Relaxed structures from a DFT study of interstitial H at the Σ11 (113)[1-10] symmetric tilt grain boundary in fluorite NiSi2

They can include metastable forms and reference structures, such as a clean host or a free molecule. Learned potentials proposed many of the starting structures, and made any amorphous part.

A slab (HNi42Si84), relaxed in r2SCAN with the first 21 atoms held:
127
Lattice="5.7128 -6.3158 0 5.7128 6.3158 0 0 0 35.05" pbc="T T F"
Ni 3.911 -2.376 16.39
Ni 7.72 -2.376 16.39
Ni 5.816 3.94 16.39
Si 3.719 -0.104 16.989
Si 7.528 -0.104 16.989
Si 5.624 6.212 16.989
Si 3.239 -3.394 18.323
Si 7.047 -3.394 18.323
Si 5.179 -1.893 18.329
Si 8.988 -1.893 18.329
Ni 1.791 0.472 18.328
Ni 5.599 0.472 18.328
Ni 9.408 0.472 18.328
Si 5.143 2.922 18.323
Si 7.084 4.423 18.329
Si 3.718 -0.099 19.673
Si 7.527 -0.099 19.673
Si 5.623 6.217 19.673
Ni 3.9 -2.373 20.252
Ni 7.709 -2.373 20.252
Ni 5.804 3.943 20.252
Si 5.753 -2.814 6.497
Si 3.849 3.502 6.497
Si 7.657 3.502 6.497
Ni 1.944 -0.481 6.909
Ni 5.753 -0.481 6.91
Ni 9.562 -0.481 6.909
Si 1.939 1.876 7.085
Si 5.747 1.876 7.085
Si 9.556 1.876 7.085
Si 5.754 -6.229 7.939
Si 3.849 0.087 7.94
Si 7.658 0.087 7.94
Ni 5.748 -3.957 8.576
Ni 3.844 2.359 8.576
Ni 7.653 2.359 8.576
Si 1.942 -1.659 8.811
Si 5.75 -1.659 8.812
Si 9.559 -1.659 8.811
Si 3.844 -3.405 9.695
Si 7.653 -3.405 9.695
Si 5.748 2.911 9.695
Ni 3.847 -1.089 10.038
Ni 7.656 -1.089 10.038
Ni 5.751 5.227 10.038
Si 5.744 -5.142 10.489
Si 3.84 1.174 10.49
Si 7.648 1.174 10.489
Si 1.943 -0.551 11.232
Si 5.751 -0.551 11.232
Si 9.56 -0.551 11.232
Ni 1.933 1.724 11.746
Ni 5.742 1.725 11.746
Ni 9.55 1.725 11.746
Si 3.852 -2.285 12.031
Si 7.66 -2.285 12.031
Si 5.756 4.031 12.031
Si 5.741 -4.031 12.957
Si 3.837 2.285 12.957
Si 7.646 2.285 12.957
Ni 1.947 -1.724 13.214
Ni 5.756 -1.725 13.213
Ni 9.565 -1.725 13.214
Si 1.933 0.534 13.733
Si 5.742 0.533 13.733
Si 9.55 0.533 13.733
Si 3.848 -1.197 14.479
Si 7.657 -1.197 14.479
Si 5.752 5.119 14.479
Ni 5.735 -5.24 14.96
Ni 3.831 1.076 14.96
Ni 7.64 1.076 14.96
Si 5.787 -2.892 15.271
Si 3.883 3.424 15.271
Si 7.692 3.424 15.271
Si 1.906 1.607 16.233
Si 5.714 1.607 16.233
Si 9.523 1.607 16.232
Si 1.898 1.612 20.425
Si 5.702 1.611 20.422
Si 9.512 1.612 20.424
Si 5.776 -2.883 21.39
Si 3.868 3.426 21.379
Si 7.682 3.428 21.369
Ni 5.724 -5.225 21.702
Ni 3.825 1.088 21.707
Ni 7.623 1.087 21.695
Si 3.845 -1.191 22.167
Si 7.636 -1.191 22.165
Si 5.733 5.129 22.162
Si 5.734 0.54 22.942
Si 9.533 0.545 22.928
Si 1.924 0.552 22.939
Ni 1.94 -1.715 23.399
Ni 5.748 -1.718 23.445
Ni 9.532 -1.717 23.417
Si 5.73 -4.021 23.714
Si 3.825 2.298 23.713
Si 7.625 2.301 23.696
Si 3.828 -2.269 24.621
Si 5.743 4.035 24.568
Si 7.649 -2.261 24.656
Ni 5.732 1.74 24.931
Ni 1.927 1.767 24.929
Ni 9.525 1.754 24.903
Si 5.749 -0.552 25.431
Si 1.945 -0.525 25.379
Si 9.529 -0.528 25.393
Si 5.723 -5.108 26.158
Si 3.821 1.192 26.186
Si 7.654 1.208 26.159
Ni 5.742 5.26 26.448
Ni 3.824 -1.08 26.553
Ni 7.673 -1.069 26.624
Si 3.777 -3.391 27.04
Si 5.674 3.008 26.986
Si 7.625 -3.391 27.078
Si 9.608 -1.603 27.902
Si 1.865 -1.547 27.942
Si 5.668 -1.609 27.96
Ni 7.528 2.418 28.036
Ni 5.688 -3.953 28.068
Ni 3.841 2.374 28.081
Si 5.677 -6.251 28.532
Si 7.268 0.165 28.521
Si 3.825 0.097 28.58
H 7.909 -0.163 29.834

A slab (HNi42Si84), relaxed in r2SCAN with the first 21 atoms held:
127
Lattice="5.7128 -6.3158 0 5.7128 6.3158 0 0 0 35.05" pbc="T T F"
Ni 3.911 -2.376 16.39
Ni 7.72 -2.376 16.39
Ni 5.816 3.94 16.39
Si 3.719 -0.104 16.989
Si 7.528 -0.104 16.989
Si 5.624 6.212 16.989
Si 3.239 -3.394 18.323
Si 7.047 -3.394 18.323
Si 5.179 -1.893 18.329
Si 8.988 -1.893 18.329
Ni 1.791 0.472 18.328
Ni 5.599 0.472 18.328
Ni 9.408 0.472 18.328
Si 5.143 2.922 18.323
Si 7.084 4.423 18.329
Si 3.718 -0.099 19.673
Si 7.527 -0.099 19.673
Si 5.623 6.217 19.673
Ni 3.9 -2.373 20.252
Ni 7.709 -2.373 20.252
Ni 5.804 3.943 20.252
H 6.032 -3.154 5.27
Si 5.362 -2.733 6.543
Si 3.776 3.472 6.529
Si 7.625 3.487 6.477
Ni 1.951 -0.513 6.909
Ni 5.626 -0.464 6.95
Ni 9.506 -0.515 6.921
Si 9.468 1.819 7.11
Si 5.681 1.882 7.118
Si 1.994 1.821 7.179
Si 5.734 -6.26 7.904
Si 7.59 0.054 7.939
Si 3.783 0.135 8.011
Ni 5.769 -3.952 8.478
Ni 7.637 2.347 8.557
Ni 3.842 2.372 8.648
Si 1.934 -1.675 8.813
Si 5.771 -1.652 8.843
Si 9.55 -1.658 8.838
Si 3.849 -3.421 9.668
Si 7.63 -3.398 9.699
Si 5.756 2.919 9.713
Ni 3.85 -1.107 10.033
Ni 5.756 5.238 10.028
Ni 7.643 -1.089 10.055
Si 5.744 -5.133 10.447
Si 3.842 1.163 10.532
Si 7.638 1.175 10.488
Si 1.94 -0.55 11.231
Si 9.561 -0.55 11.23
Si 5.744 -0.547 11.253
Ni 1.915 1.727 11.736
Ni 9.557 1.727 11.715
Ni 5.747 1.729 11.761
Si 3.855 -2.291 12.031
Si 7.652 -2.285 12.044
Si 5.755 4.038 12.032
Si 5.734 -4.031 12.957
Si 3.83 2.288 12.956
Si 7.656 2.285 12.953
Ni 1.95 -1.724 13.206
Ni 5.75 -1.724 13.222
Ni 9.562 -1.722 13.209
Si 1.927 0.534 13.731
Si 5.744 0.535 13.745
Si 9.554 0.537 13.722
Si 3.844 -1.195 14.484
Si 7.655 -1.195 14.483
Si 5.752 5.118 14.48
Ni 5.732 -5.24 14.958
Ni 3.826 1.08 14.956
Ni 7.648 1.079 14.955
Si 5.786 -2.893 15.275
Si 3.883 3.428 15.271
Si 7.693 3.426 15.269
Si 1.903 1.607 16.233
Si 5.716 1.607 16.23
Si 9.524 1.607 16.235
Si 1.895 1.614 20.426
Si 5.704 1.614 20.426
Si 9.513 1.613 20.426
Si 5.775 -2.888 21.382
Si 3.871 3.429 21.382
Si 7.679 3.428 21.382
Ni 5.724 -5.226 21.699
Ni 3.819 1.09 21.698
Ni 7.628 1.09 21.698
Si 3.832 -1.188 22.164
Si 7.641 -1.187 22.164
Si 5.736 5.128 22.164
Si 1.921 0.549 22.939
Si 5.73 0.549 22.939
Si 9.538 0.549 22.939
Ni 1.93 -1.715 23.413
Ni 5.739 -1.715 23.413
Ni 9.547 -1.715 23.413
Si 5.727 -4.015 23.711
Si 3.822 2.3 23.711
Si 7.631 2.301 23.711
Si 3.834 -2.264 24.616
Si 7.643 -2.264 24.616
Si 5.738 4.052 24.616
Ni 1.918 1.76 24.918
Ni 5.726 1.76 24.918
Ni 9.535 1.76 24.918
Si 1.93 -0.529 25.398
Si 5.738 -0.529 25.398
Si 9.547 -0.529 25.398
Si 5.728 -5.103 26.184
Si 3.824 1.213 26.184
Si 7.633 1.213 26.184
Ni 3.834 -1.061 26.527
Ni 7.643 -1.061 26.528
Ni 5.738 5.255 26.528
Si 3.832 -3.352 27.044
Si 7.641 -3.352 27.044
Si 5.736 2.964 27.044
Si 1.925 -1.543 27.977
Si 5.734 -1.543 27.977
Si 9.542 -1.543 27.977
Ni 5.736 -3.906 28.074
Ni 3.832 2.409 28.074
Ni 7.64 2.41 28.074
Si 5.74 -6.202 28.562
Si 3.835 0.114 28.562
Si 7.644 0.114 28.562

A slab (HNi42Si84), relaxed in r2SCAN with the first 21 atoms held:
127
Lattice="5.7128 -6.3158 0 5.7128 6.3158 0 0 0 35.05" pbc="T T F"
Ni 3.911 -2.376 16.39
Ni 7.72 -2.376 16.39
Ni 5.816 3.94 16.39
Si 3.719 -0.104 16.989
Si 7.528 -0.104 16.989
Si 5.624 6.212 16.989
Si 3.239 -3.394 18.323
Si 7.047 -3.394 18.323
Si 5.179 -1.893 18.329
Si 8.988 -1.893 18.329
Ni 1.791 0.472 18.328
Ni 5.599 0.472 18.328
Ni 9.408 0.472 18.328
Si 5.143 2.922 18.323
Si 7.084 4.423 18.329
Si 3.718 -0.099 19.673
Si 7.527 -0.099 19.673
Si 5.623 6.217 19.673
Ni 3.9 -2.373 20.252
Ni 7.709 -2.373 20.252
Ni 5.804 3.943 20.252
H 5.75 -1.642 5.63
Si 3.872 3.521 6.484
Si 7.616 3.522 6.484
Si 5.743 -2.93 6.59
Ni 1.931 -0.469 6.914
Ni 5.747 -0.534 6.911
Ni 9.561 -0.47 6.914
Si 1.95 1.878 7.04
Si 9.532 1.878 7.036
Si 5.741 1.842 7.056
Si 3.853 0.07 7.945
Si 7.641 0.07 7.946
Si 5.747 -6.211 7.957
Ni 3.837 2.354 8.547
Ni 7.649 2.354 8.547
Ni 5.743 -3.962 8.632
Si 1.933 -1.661 8.809
Si 5.745 -1.659 8.846
Si 9.558 -1.661 8.81
Si 3.826 -3.4 9.699
Si 7.66 -3.401 9.699
Si 5.743 2.909 9.68
Ni 3.834 -1.094 10.05
Ni 5.746 5.22 10.037
Ni 7.658 -1.095 10.05
Si 5.74 -5.162 10.52
Si 3.833 1.172 10.475
Si 7.647 1.171 10.474
Si 1.935 -0.551 11.236
Si 5.746 -0.552 11.237
Si 9.558 -0.551 11.236
Ni 1.934 1.727 11.744
Ni 5.738 1.724 11.727
Ni 9.542 1.727 11.743
Si 3.848 -2.287 12.041
Si 7.657 -2.287 12.042
Si 5.753 4.025 12.032
Si 5.738 -4.028 12.956
Si 3.838 2.285 12.953
Si 7.638 2.286 12.953
Ni 1.941 -1.724 13.214
Ni 5.752 -1.722 13.216
Ni 9.564 -1.724 13.214
Si 1.933 0.532 13.736
Si 5.74 0.537 13.729
Si 9.548 0.532 13.735
Si 3.844 -1.196 14.482
Si 7.655 -1.196 14.482
Si 5.75 5.119 14.482
Ni 5.734 -5.237 14.955
Ni 3.831 1.08 14.956
Ni 7.636 1.08 14.956
Si 5.787 -2.89 15.274
Si 3.884 3.425 15.272
Si 7.691 3.425 15.272
Si 1.905 1.607 16.233
Si 5.713 1.608 16.233
Si 9.521 1.607 16.233
Si 1.895 1.614 20.426
Si 5.704 1.614 20.426
Si 9.512 1.614 20.426
Si 5.775 -2.887 21.382
Si 3.871 3.429 21.382
Si 7.679 3.429 21.382
Ni 5.723 -5.226 21.699
Ni 3.818 1.09 21.699
Ni 7.627 1.09 21.698
Si 3.832 -1.187 22.164
Si 7.641 -1.187 22.164
Si 5.737 5.128 22.164
Si 1.921 0.55 22.94
Si 5.729 0.55 22.939
Si 9.538 0.55 22.94
Ni 1.93 -1.715 23.413
Ni 5.739 -1.715 23.413
Ni 9.547 -1.714 23.413
Si 5.727 -4.015 23.711
Si 3.822 2.301 23.711
Si 7.631 2.301 23.711
Si 3.834 -2.263 24.616
Si 7.643 -2.263 24.616
Si 5.738 4.052 24.616
Ni 1.918 1.761 24.918
Ni 5.727 1.761 24.918
Ni 9.535 1.761 24.918
Si 1.93 -0.528 25.398
Si 5.738 -0.528 25.398
Si 9.547 -0.528 25.398
Si 5.728 -5.102 26.185
Si 3.824 1.214 26.185
Si 7.633 1.214 26.185
Ni 3.834 -1.06 26.528
Ni 7.643 -1.06 26.528
Ni 5.738 5.255 26.528
Si 3.832 -3.351 27.045
Si 7.641 -3.351 27.045
Si 5.736 2.965 27.045
Si 1.925 -1.542 27.978
Si 5.734 -1.542 27.977
Si 9.542 -1.542 27.978
Ni 5.736 -3.905 28.075
Ni 3.832 2.411 28.075
Ni 7.64 2.411 28.076
Si 5.739 -6.201 28.563
Si 3.835 0.115 28.563
Si 7.643 0.115 28.563

A slab (HNi42Si84), relaxed in r2SCAN with the first 21 atoms held:
127
Lattice="5.7128 -6.3158 0 5.7128 6.3158 0 0 0 35.05" pbc="T T F"
Ni 3.911 -2.376 16.39
Ni 7.72 -2.376 16.39
Ni 5.816 3.94 16.39
Si 3.719 -0.104 16.989
Si 7.528 -0.104 16.989
Si 5.624 6.212 16.989
Si 3.239 -3.394 18.323
Si 7.047 -3.394 18.323
Si 5.179 -1.893 18.329
Si 8.988 -1.893 18.329
Ni 1.791 0.472 18.328
Ni 5.599 0.472 18.328
Ni 9.408 0.472 18.328
Si 5.143 2.922 18.323
Si 7.084 4.423 18.329
Si 3.718 -0.099 19.673
Si 7.527 -0.099 19.673
Si 5.623 6.217 19.673
Ni 3.9 -2.373 20.252
Ni 7.709 -2.373 20.252
Ni 5.804 3.943 20.252
Si 5.749 -2.791 6.505
Si 3.852 3.471 6.49
Si 7.645 3.469 6.49
H 5.738 5.808 6.473
Ni 1.827 -0.485 6.887
Ni 5.749 -0.477 6.93
Ni 9.676 -0.485 6.888
Si 1.946 1.88 7.09
Si 5.742 1.869 7.081
Si 9.541 1.879 7.091
Si 3.794 0.065 7.897
Si 7.706 0.063 7.896
Si 5.751 -6.184 8.072
Ni 5.744 -3.968 8.574
Ni 3.828 2.342 8.576
Ni 7.66 2.341 8.576
Si 1.94 -1.675 8.803
Si 5.748 -1.665 8.816
Si 9.554 -1.674 8.804
Si 3.838 -3.408 9.701
Si 7.65 -3.407 9.701
Si 5.744 2.891 9.694
Ni 3.833 -1.091 10.02
Ni 7.663 -1.092 10.021
Ni 5.748 5.213 10.036
Si 5.741 -5.136 10.53
Si 3.836 1.166 10.492
Si 7.648 1.166 10.492
Si 1.942 -0.552 11.23
Si 5.748 -0.551 11.215
Si 9.554 -0.552 11.231
Ni 5.74 1.718 11.748
Ni 1.933 1.725 11.752
Ni 9.545 1.726 11.752
Si 3.845 -2.283 12.028
Si 7.664 -2.284 12.029
Si 5.754 4.018 12.036
Si 5.739 -4.029 12.967
Si 3.838 2.284 12.958
Si 7.641 2.284 12.959
Ni 1.943 -1.722 13.21
Ni 5.754 -1.722 13.198
Ni 9.565 -1.722 13.21
Si 1.933 0.534 13.74
Si 5.742 0.531 13.737
Si 9.549 0.534 13.74
Si 3.847 -1.197 14.477
Si 7.654 -1.197 14.477
Si 5.751 5.12 14.482
Ni 5.735 -5.238 14.963
Ni 3.832 1.077 14.961
Ni 7.638 1.077 14.961
Si 5.787 -2.889 15.269
Si 3.884 3.424 15.271
Si 7.691 3.425 15.271
Si 1.907 1.607 16.234
Si 5.714 1.606 16.234
Si 9.522 1.607 16.235
Si 1.896 1.614 20.426
Si 5.704 1.613 20.426
Si 9.513 1.613 20.426
Si 5.775 -2.887 21.382
Si 3.871 3.428 21.382
Si 7.679 3.428 21.381
Ni 5.724 -5.226 21.699
Ni 3.819 1.089 21.699
Ni 7.628 1.09 21.699
Si 3.833 -1.188 22.164
Si 7.641 -1.187 22.164
Si 5.737 5.128 22.164
Si 1.921 0.549 22.939
Si 5.73 0.549 22.939
Si 9.538 0.549 22.939
Ni 1.93 -1.715 23.413
Ni 5.739 -1.715 23.413
Ni 9.547 -1.715 23.413
Si 5.727 -4.015 23.711
Si 3.823 2.301 23.711
Si 7.631 2.301 23.711
Si 3.834 -2.264 24.616
Si 7.643 -2.264 24.616
Si 5.739 4.052 24.616
Ni 1.918 1.761 24.918
Ni 5.727 1.761 24.918
Ni 9.536 1.761 24.918
Si 1.93 -0.528 25.398
Si 5.739 -0.528 25.398
Si 9.547 -0.528 25.398
Si 5.729 -5.102 26.184
Si 3.825 1.213 26.184
Si 7.633 1.213 26.184
Ni 3.834 -1.061 26.527
Ni 7.643 -1.061 26.528
Ni 5.739 5.255 26.527
Si 3.833 -3.352 27.044
Si 7.641 -3.352 27.044
Si 5.737 2.964 27.044
Si 1.926 -1.542 27.977
Si 5.734 -1.542 27.977
Si 9.543 -1.543 27.977
Ni 5.736 -3.906 28.074
Ni 3.832 2.41 28.074
Ni 7.641 2.41 28.074
Si 5.74 -6.201 28.562
Si 3.836 0.115 28.562
Si 7.644 0.115 28.563

A slab (HNi42Si84), relaxed in r2SCAN with the first 21 atoms held:
127
Lattice="5.7128 -6.3158 0 5.7128 6.3158 0 0 0 35.05" pbc="T T F"
Ni 3.911 -2.376 16.39
Ni 7.72 -2.376 16.39
Ni 5.816 3.94 16.39
Si 3.719 -0.104 16.989
Si 7.528 -0.104 16.989
Si 5.624 6.212 16.989
Si 3.239 -3.394 18.323
Si 7.047 -3.394 18.323
Si 5.179 -1.893 18.329
Si 8.988 -1.893 18.329
Ni 1.791 0.472 18.328
Ni 5.599 0.472 18.328
Ni 9.408 0.472 18.328
Si 5.143 2.922 18.323
Si 7.084 4.423 18.329
Si 3.718 -0.099 19.673
Si 7.527 -0.099 19.673
Si 5.623 6.217 19.673
Ni 3.9 -2.373 20.252
Ni 7.709 -2.373 20.252
Ni 5.804 3.943 20.252
H 1.929 0.87 5.857
Si 5.73 -2.763 6.481
Si 3.856 3.551 6.479
Si 7.65 3.557 6.501
Ni 1.937 -0.41 6.902
Ni 5.746 -0.448 6.927
Ni 9.557 -0.449 6.926
Si 5.745 1.904 7.072
Si 9.546 1.905 7.072
Si 1.934 1.989 7.06
Si 5.74 -6.249 7.998
Si 3.851 0.067 7.995
Si 7.653 0.117 7.95
Ni 5.774 -3.965 8.534
Ni 3.809 2.35 8.535
Ni 7.648 2.405 8.559
Si 5.76 -1.656 8.81
Si 9.541 -1.657 8.81
Si 1.936 -1.615 8.817
Si 3.855 -3.407 9.68
Si 7.648 -3.383 9.72
Si 5.728 2.908 9.681
Ni 7.652 -1.067 10.048
Ni 3.857 -1.105 10.055
Ni 5.732 5.21 10.056
Si 5.746 -5.147 10.473
Si 3.833 1.169 10.473
Si 7.645 1.196 10.477
Si 1.938 -0.557 11.239
Si 5.752 -0.545 11.245
Si 9.551 -0.546 11.246
Ni 1.931 1.722 11.743
Ni 5.729 1.729 11.732
Ni 9.557 1.73 11.731
Si 3.852 -2.288 12.042
Si 7.657 -2.282 12.04
Si 5.75 4.027 12.042
Si 7.643 2.287 12.943
Si 5.74 -4.03 12.957
Si 3.833 2.286 12.958
Ni 1.944 -1.726 13.218
Ni 5.756 -1.726 13.22
Ni 9.557 -1.726 13.22
Si 1.932 0.533 13.735
Si 5.739 0.534 13.726
Si 9.551 0.534 13.726
Si 3.845 -1.198 14.481
Si 7.654 -1.195 14.484
Si 5.75 5.118 14.481
Ni 7.639 1.081 14.948
Ni 5.733 -5.24 14.957
Ni 3.832 1.076 14.957
Si 5.788 -2.894 15.274
Si 3.883 3.421 15.274
Si 7.692 3.424 15.273
Si 1.905 1.608 16.231
Si 5.715 1.608 16.231
Si 9.52 1.608 16.231
Si 1.895 1.614 20.426
Si 5.704 1.614 20.426
Si 9.512 1.614 20.426
Si 5.775 -2.888 21.382
Si 3.87 3.428 21.382
Si 7.679 3.428 21.381
Ni 5.723 -5.227 21.698
Ni 3.819 1.089 21.698
Ni 7.627 1.089 21.699
Si 3.832 -1.188 22.165
Si 7.641 -1.188 22.165
Si 5.736 5.128 22.165
Si 1.921 0.549 22.939
Si 5.729 0.548 22.939
Si 9.538 0.548 22.939
Ni 1.93 -1.716 23.413
Ni 5.739 -1.716 23.414
Ni 9.547 -1.716 23.414
Si 5.727 -4.016 23.711
Si 3.822 2.3 23.711
Si 7.631 2.3 23.711
Si 3.834 -2.265 24.616
Si 7.643 -2.265 24.616
Si 5.738 4.051 24.616
Ni 1.918 1.76 24.918
Ni 5.726 1.759 24.918
Ni 9.535 1.759 24.917
Si 1.93 -0.529 25.398
Si 5.738 -0.529 25.398
Si 9.547 -0.529 25.398
Si 5.728 -5.103 26.184
Si 3.824 1.212 26.184
Si 7.633 1.212 26.184
Ni 3.834 -1.062 26.527
Ni 7.643 -1.062 26.528
Ni 5.738 5.254 26.527
Si 3.832 -3.353 27.044
Si 7.641 -3.353 27.044
Si 5.736 2.963 27.044
Si 1.925 -1.544 27.978
Si 5.734 -1.543 27.978
Si 9.542 -1.544 27.978
Ni 5.736 -3.907 28.074
Ni 3.831 2.409 28.075
Ni 7.64 2.409 28.074
Si 5.74 -6.202 28.562
Si 3.835 0.114 28.562
Si 7.644 0.114 28.563

A slab (HNi42Si84), relaxed in r2SCAN with the first 21 atoms held:
127
Lattice="5.7128 -6.3158 0 5.7128 6.3158 0 0 0 35.05" pbc="T T F"
Ni 3.911 -2.376 16.39
Ni 7.72 -2.376 16.39
Ni 5.816 3.94 16.39
Si 3.719 -0.104 16.989
Si 7.528 -0.104 16.989
Si 5.624 6.212 16.989
Si 3.239 -3.394 18.323
Si 7.047 -3.394 18.323
Si 5.179 -1.893 18.329
Si 8.988 -1.893 18.329
Ni 1.791 0.472 18.328
Ni 5.599 0.472 18.328
Ni 9.408 0.472 18.328
Si 5.143 2.922 18.323
Si 7.084 4.423 18.329
Si 3.718 -0.099 19.673
Si 7.527 -0.099 19.673
Si 5.623 6.217 19.673
Ni 3.9 -2.373 20.252
Ni 7.709 -2.373 20.252
Ni 5.804 3.943 20.252
Si 5.753 -2.814 6.497
Si 3.849 3.502 6.497
Si 7.657 3.502 6.496
Ni 1.944 -0.481 6.91
Ni 5.753 -0.482 6.909
Ni 9.562 -0.481 6.909
Si 1.938 1.876 7.085
Si 5.747 1.876 7.085
Si 9.556 1.876 7.085
Si 5.753 -6.229 7.939
Si 3.849 0.087 7.939
Si 7.658 0.087 7.939
Ni 5.748 -3.957 8.576
Ni 3.844 2.359 8.576
Ni 7.652 2.359 8.576
Si 1.942 -1.659 8.811
Si 5.75 -1.659 8.811
Si 9.559 -1.659 8.811
Si 3.844 -3.405 9.695
Si 7.652 -3.405 9.696
Si 5.748 2.911 9.695
Ni 3.847 -1.089 10.038
Ni 7.656 -1.089 10.038
Ni 5.751 5.227 10.038
Si 5.743 -5.142 10.489
Si 3.839 1.174 10.489
Si 7.648 1.174 10.489
Si 1.942 -0.551 11.232
Si 5.751 -0.551 11.232
Si 9.56 -0.551 11.232
Ni 1.933 1.725 11.746
Ni 5.741 1.725 11.746
Ni 9.55 1.725 11.746
Si 3.851 -2.285 12.031
Si 7.66 -2.285 12.031
Si 5.756 4.031 12.031
Si 5.741 -4.031 12.958
Si 3.837 2.284 12.958
Si 7.646 2.284 12.957
Ni 1.947 -1.724 13.213
Ni 5.756 -1.725 13.213
Ni 9.564 -1.725 13.213
Si 1.933 0.533 13.733
Si 5.742 0.533 13.733
Si 9.55 0.533 13.733
Si 3.848 -1.197 14.479
Si 7.656 -1.197 14.479
Si 5.752 5.119 14.479
Ni 5.735 -5.24 14.96
Ni 3.831 1.076 14.96
Ni 7.639 1.076 14.96
Si 5.787 -2.892 15.271
Si 3.884 3.424 15.271
Si 7.692 3.424 15.27
Si 1.906 1.607 16.232
Si 5.715 1.608 16.233
Si 9.523 1.608 16.233
Si 1.896 1.612 20.423
Si 5.706 1.613 20.43
Si 9.514 1.613 20.429
Si 5.775 -2.89 21.376
Si 3.872 3.427 21.376
Si 7.68 3.425 21.38
Ni 5.728 -5.227 21.703
Ni 3.817 1.09 21.703
Ni 7.631 1.09 21.713
Si 3.83 -1.19 22.164
Si 7.642 -1.186 22.156
Si 5.74 5.125 22.165
Si 1.923 0.537 22.94
Si 5.726 0.546 22.938
Si 9.547 0.546 22.941
Ni 1.931 -1.725 23.414
Ni 5.735 -1.717 23.407
Ni 9.553 -1.719 23.407
Si 5.726 -4.019 23.713
Si 3.825 2.296 23.713
Si 7.634 2.298 23.727
Si 3.836 -2.279 24.613
Si 7.646 -2.256 24.573
Si 5.741 4.037 24.616
Ni 5.722 1.75 24.928
Ni 9.548 1.75 24.934
Ni 1.919 1.754 24.928
Si 1.93 -0.546 25.4
Si 5.74 -0.536 25.394
Si 9.548 -0.539 25.394
Si 5.73 -5.124 26.197
Si 3.832 1.194 26.183
Si 7.633 1.2 26.182
Ni 3.844 -1.08 26.522
Ni 7.644 -1.085 26.534
Ni 5.731 5.233 26.525
Si 7.618 -3.325 26.936
Si 3.866 -3.368 27.069
Si 5.689 2.94 27.08
Si 5.724 -1.554 27.974
Si 1.926 -1.548 27.991
Si 9.555 -1.549 27.971
Ni 5.802 -3.92 28.1
Ni 3.716 2.395 28.09
Ni 7.641 2.412 28.054
H 7.778 -3.961 28.526
Si 5.729 -6.243 28.572
Si 3.834 0.077 28.566
Si 7.644 0.132 28.553
